Relaxed structures from a DFT study of gaseous TiClI; name: chloroiodotitanium

They can include metastable forms and fragments. An ion may have rearranged or come apart. Learned potentials proposed many of the starting structures.

The neutral form of TiClI (1 Cl, 1 I and 1 Ti atoms, triplet), relaxed in ωB97X-D3(BJ):
3
pbc="F F F"
Ti -0.093 0.019 0.061
Cl -1.926 0.606 1.22
I 2.019 -0.625 -1.281

The cation of TiClI (1 Cl, 1 I and 1 Ti atoms, charge +1, doublet), relaxed in ωB97X-D3(BJ):
3
pbc="F F F"
Ti -0.068 -0.603 0.442
Cl -1.6 0.82 0.803
I 1.668 -0.217 -1.246

The anion of TiClI (1 Cl, 1 I and 1 Ti atoms, charge -1, quartet), relaxed in ωB97X-D3(BJ):
3
pbc="F F F"
Ti -0.014 0.045 0.11
Cl -0.422 1.067 2.211
I 0.435 -1.112 -2.321
